Relaxed point defects in ScNTiC (P4/mmm)

Each is one defect in a periodic cell, named by the atoms that it adds and removes. Nearby atoms may have rearranged, and its site needn't be the most stable one. Unless it was free, the lattice is the bulk crystal's, which may come from another functional.

Cu in place of one Sc atom (C17CuN17Sc16Ti17), relaxed in r2SCAN:
68
Lattice="-3.1034 0 -8.9346 -9.3103 -3.1034 0 -6.2069 6.2069 4.4673" pbc="T T T"
N -7.755 -1.549 -8.931
Ti -10.855 -1.547 -6.834
C -3.1 -0.007 -6.828
Ti -4.649 1.551 -6.827
Ti -7.758 -1.549 -6.708
C -15.513 0.002 -6.7
C -12.406 -0.007 -6.721
C -9.306 0.002 -6.704
C -6.197 -0.004 -6.718
Ti -7.754 1.555 -6.693
N -7.762 -1.558 -4.453
Sc -12.403 -0.018 -4.475
Sc -9.31 -0.014 -4.464
Sc -6.195 -0.004 -4.473
Sc -3.09 0.005 -4.492
N -13.958 1.547 -4.48
N -10.857 1.541 -4.462
N -7.753 1.543 -4.473
Sc -15.513 3.098 -4.461
Sc -12.429 3.081 -4.462
Sc -9.301 3.098 -4.456
Sc -6.179 3.082 -4.468
N -10.886 4.628 -4.502
N -7.722 4.624 -4.512
N -10.859 -1.566 -4.379
N -4.639 1.541 -4.415
Ti -4.652 1.556 -2.256
Ti -10.866 4.65 -2.28
Ti -10.863 -1.542 -2.216
Ti -7.748 -1.542 -2.185
C -12.413 0.01 -2.23
C -9.304 -0.002 -2.217
C -6.204 0.002 -2.232
C -3.093 -0.004 -2.229
Ti -13.962 1.552 -2.208
Ti -10.862 1.557 -2.237
Ti -7.751 1.551 -2.228
C -15.52 3.112 -2.236
C -12.41 3.105 -2.233
C -9.309 3.109 -2.247
C -6.2 3.097 -2.234
Ti -7.75 4.65 -2.245
N -13.974 1.566 -0.051
N -7.755 4.674 -0.088
Cu -9.307 -3.101 0.001
N -10.891 -1.517 0.044
N -7.727 -1.521 0.037
Sc -12.434 0.026 0.003
Sc -9.312 0.01 -0.009
Sc -6.184 0.027 -0.003
Sc -3.1 0.01 -0.004
N -10.861 1.565 0.008
N -7.756 1.567 -0.002
N -4.656 1.561 0.015
Sc -15.523 3.104 0.028
Sc -12.419 3.112 0.009
Sc -9.304 3.122 -0.001
Sc -6.21 3.126 0.01
N -10.851 4.666 -0.008
Ti -10.859 1.552 2.229
Ti -7.755 1.554 2.235
C -9.307 3.106 2.239
Ti -10.855 4.657 2.241
C -12.416 3.112 2.253
C -6.208 3.114 2.256
Ti -13.965 1.557 2.363
C -15.513 3.113 2.361
Ti -7.758 4.655 2.37

Cu in place of one Ti atom (C17CuN17Sc17Ti16), relaxed in r2SCAN:
68
Lattice="-3.1034 0 -8.9346 -9.3103 -3.1034 0 -6.2069 6.2069 4.4673" pbc="T T T"
Cu -10.862 -1.552 -6.701
Ti -7.791 -1.551 -6.676
C -12.409 0 -6.697
C -9.319 0.004 -6.706
C -6.207 0 -6.701
C -3.095 -0.004 -6.696
Ti -10.862 1.518 -6.686
Ti -7.754 1.554 -6.705
Ti -4.622 1.551 -6.725
C -6.217 3.1 -6.698
N -7.775 -1.552 -4.561
Sc -12.403 -0.014 -4.46
Sc -9.329 -0.013 -4.464
Sc -6.205 0.004 -4.475
Sc -3.089 0.016 -4.462
N -10.863 1.541 -4.511
N -13.965 1.552 -4.467
N -7.759 1.554 -4.46
N -4.642 1.554 -4.458
Sc -15.528 3.117 -4.474
Sc -12.415 3.101 -4.467
Sc -9.31 3.103 -4.467
Sc -6.206 3.106 -4.468
N -10.861 4.653 -4.475
N -7.758 4.666 -4.424
N -10.863 -1.55 -4.189
Ti -10.867 -1.556 -2.269
C -6.193 0.015 -2.252
Ti -7.765 1.557 -2.252
Ti -7.754 -1.548 -2.198
C -12.433 0.029 -2.216
C -9.308 0.034 -2.234
C -3.117 -0.015 -2.215
Ti -13.962 1.542 -2.242
Ti -4.67 1.548 -2.224
Ti -10.852 1.555 -2.193
C -15.522 3.104 -2.238
C -12.403 3.107 -2.237
C -9.316 3.103 -2.234
C -6.194 3.107 -2.232
Ti -10.867 4.652 -2.23
Ti -7.758 4.689 -2.249
N -7.757 -1.553 -0.278
Sc -9.292 -3.09 -0.003
N -4.669 -1.554 -0.009
Sc -12.412 -0.005 0.005
Sc -9.292 -0.013 -0.002
Sc -6.221 -0.016 -0.006
Sc -3.106 -0.004 0.008
N -10.858 1.548 -0.029
N -7.756 1.546 0.006
N -4.656 1.548 0.002
N -13.97 1.556 0.029
Sc -15.536 3.117 0.002
Sc -12.416 3.109 -0.005
Sc -9.3 3.106 0.001
Sc -6.217 3.1 -0.001
N -10.861 4.659 -0.002
N -7.761 4.661 -0.006
N -10.845 -1.552 0.094
Ti -13.975 1.549 2.193
Ti -10.866 1.561 2.242
C -15.52 3.069 2.234
C -12.394 3.074 2.216
C -9.324 3.1 2.232
C -6.201 3.104 2.234
Ti -10.847 4.659 2.224
Ti -7.752 4.65 2.252

Cu in place of one C atom (C16CuN17Sc17Ti17), relaxed in r2SCAN:
68
Lattice="-3.1034 0 -8.9346 -9.3103 -3.1034 0 -6.2069 6.2069 4.4673" pbc="T T T"
Ti -7.755 -1.55 -6.7
Ti -10.707 -1.391 -6.732
C -12.41 0.003 -6.699
C -9.287 0.015 -6.699
C -6.215 0 -6.701
Cu -3.1 0.002 -6.699
Ti -4.804 1.719 -6.706
Ti -7.777 1.562 -6.641
Sc -12.411 -0.013 -4.485
Sc -9.298 0.021 -4.455
Sc -6.182 0.007 -4.48
N -10.858 1.554 -4.466
N -7.758 1.552 -4.521
N -4.653 1.553 -4.507
Sc -15.534 3.1 -4.453
Sc -12.419 3.086 -4.477
Sc -6.203 3.105 -4.466
N -10.855 4.661 -4.485
N -10.862 -1.553 -4.446
N -7.755 -1.55 -4.427
N -13.959 1.555 -4.411
Sc -9.305 3.12 -4.447
N -7.753 4.658 -4.425
Sc -3.108 -0.003 -4.325
Ti -10.853 -1.536 -2.252
Ti -7.742 -1.546 -2.32
Ti -13.94 1.546 -2.291
C -12.406 0.002 -2.234
C -9.309 0.009 -2.233
C -6.212 -0.005 -2.232
C -3.105 -0.002 -2.209
Ti -10.848 1.51 -2.249
Ti -7.758 1.505 -2.191
Ti -4.633 1.542 -2.173
C -15.501 3.108 -2.231
C -12.429 3.093 -2.233
C -9.307 3.105 -2.233
C -6.195 3.09 -2.23
Ti -11.01 4.498 -2.2
Ti -7.602 4.492 -2.226
N -4.654 1.556 -0.061
N -10.857 4.657 -0.092
N -10.858 -1.546 0.026
Sc -12.42 0.017 -0.018
Sc -9.303 -0.004 0.019
Sc -6.194 0.017 -0.011
Sc -3.079 0.005 0.03
N -7.752 1.55 -0.028
N -10.861 1.558 0.03
Sc -15.534 3.102 -0.027
Sc -12.419 3.091 0.013
Sc -9.31 3.112 -0.016
Sc -6.194 3.091 0.021
N -7.755 4.653 -0.023
N -7.756 -1.55 0.095
N -13.959 1.551 0.064
C -12.418 0.017 2.233
Ti -13.98 1.566 2.176
Ti -10.856 1.602 2.193
C -15.509 3.11 2.212
C -12.401 3.113 2.235
C -9.304 3.098 2.235
C -6.207 3.106 2.237
Ti -7.766 1.598 2.251
Ti -7.76 4.643 2.255
Ti -10.872 4.654 2.322
Sc -15.505 3.111 4.328
N -10.859 4.658 4.43

Cu in place of one N atom (C17CuN16Sc17Ti17), relaxed in r2SCAN:
68
Lattice="-3.1034 0 -8.9346 -9.3103 -3.1034 0 -6.2069 6.2069 4.4673" pbc="T T T"
N -7.767 -1.549 -8.921
Ti -7.772 -1.548 -6.753
C -12.406 -0.004 -6.699
C -9.316 -0.007 -6.7
C -6.201 0 -6.703
C -3.095 0.011 -6.694
Ti -7.734 1.577 -6.664
Ti -4.631 1.552 -6.718
C -6.208 3.104 -6.696
Ti -10.859 -1.554 -6.455
N -10.855 -1.554 -4.491
Sc -9.304 0.038 -4.469
Sc -6.185 0.019 -4.487
N -13.941 1.528 -4.491
N -7.753 1.554 -4.498
Sc -15.383 2.966 -4.463
Sc -12.393 3.093 -4.472
Sc -9.308 3.082 -4.467
Sc -6.197 3.079 -4.462
N -10.882 4.632 -4.466
N -7.756 4.664 -4.466
Sc -9.438 6.066 -4.462
N -7.758 -1.546 -4.441
Sc -12.417 0.008 -4.447
Sc -3.118 -0.015 -4.445
N -10.857 1.553 -4.426
N -4.647 1.553 -4.436
Ti -7.755 -1.545 -2.478
Ti -10.867 1.564 -2.28
Ti -4.63 1.564 -2.267
Ti -7.759 4.656 -2.254
Ti -10.841 -1.551 -2.179
C -12.41 0.002 -2.229
C -9.302 -0.005 -2.235
C -6.208 -0.007 -2.237
C -3.101 0.004 -2.229
Ti -13.953 1.544 -2.185
Ti -7.75 1.555 -2.21
C -15.518 3.113 -2.23
C -12.41 3.105 -2.236
C -9.3 3.105 -2.233
C -6.21 3.106 -2.232
Ti -10.88 4.647 -2.197
N -10.847 -1.55 -0.01
Cu -7.755 -1.55 0
Sc -12.428 0.014 0.008
Sc -3.1 0.002 0.001
Sc -9.437 0.141 -0.001
Sc -6.072 0.145 -0.002
N -7.754 1.547 0.001
N -13.963 1.555 -0.039
N -10.879 1.579 0.027
N -4.628 1.579 0.002
Sc -15.517 3.07 0.004
Sc -12.403 3.1 -0.017
Sc -9.313 3.132 -0.002
Sc -6.202 3.129 0.002
N -10.862 4.658 -0.028
N -7.757 4.657 0.034
Ti -7.753 1.542 2.2
Ti -10.858 1.554 2.235
C -15.504 3.114 2.235
C -12.414 3.112 2.235
C -9.302 3.107 2.231
C -6.203 3.106 2.235
Ti -7.775 4.635 2.199
Ti -13.964 1.565 2.27
Ti -10.879 4.659 2.253
